Relaxed crystal structures

Zr2B2S (P63/mmc), relaxed in r2SCAN+rVV10:
{"group": "P6_3/mmc", "cell": {"a": 3.276, "c": 14.073}, "sites": [["Zr", "4e", 0, 0, 0.1192], ["B", "4f", "1/3", "2/3", 0.5003], ["S", "2c", "1/3", "2/3", 0.25]]}

Zr2B2S (P63/mmc), relaxed in PBE:
{"group": "P6_3/mmc", "cell": {"a": 3.279, "c": 14.118}, "sites": [["Zr", "4e", 0, 0, 0.1192], ["B", "4f", "1/3", "2/3", 0.5004], ["S", "2c", "1/3", "2/3", 0.25]]}

Nb2B2C (P63/mmc), relaxed in r2SCAN+rVV10:
{"group": "P6_3/mmc", "cell": {"a": 3.067, "c": 12.452}, "sites": [["Nb", "4e", 0, 0, 0.1343], ["B", "4f", "1/3", "2/3", 0.501], ["C", "2c", "1/3", "2/3", 0.25]]}

Ti2B2S (P63/mmc), relaxed in r2SCAN+rVV10:
{"group": "P6_3/mmc", "cell": {"a": 3.11, "c": 12.911}, "sites": [["Ti", "4e", 0, 0, 0.1194], ["B", "4f", "1/3", "2/3", 0.5016], ["S", "2c", "1/3", "2/3", 0.25]]}

Zr2B2Se (P63/mmc), relaxed in r2SCAN+rVV10:
{"group": "P6_3/mmc", "cell": {"a": 3.318, "c": 14.477}, "sites": [["Zr", "4e", 0, 0, 0.1146], ["B", "4f", "1/3", "2/3", 0.5003], ["Se", "2c", "1/3", "2/3", 0.25]]}

Zr2B2S (P-6m2), relaxed in r2SCAN+rVV10:
{"group": "P-6m2", "cell": {"a": 3.275, "c": 7.034}, "sites": [["Zr", "2g", 0, 0, 0.239], ["B", "1c", "1/3", "2/3", 0], ["B", "1e", "2/3", "1/3", 0], ["S", "1d", "1/3", "2/3", 0.5]]}

Zr2B2S (P63/mmc), relaxed in r2SCAN+rVV10:
{"group": "P6_3/mmc", "cell": {"a": 3.29, "c": 14.046}, "sites": [["Zr", "4f", "1/3", "2/3", 0.1323], ["B", "2b", 0, 0, 0.25], ["B", "2d", "1/3", "2/3", 0.75], ["S", "2a", 0, 0, 0]]}
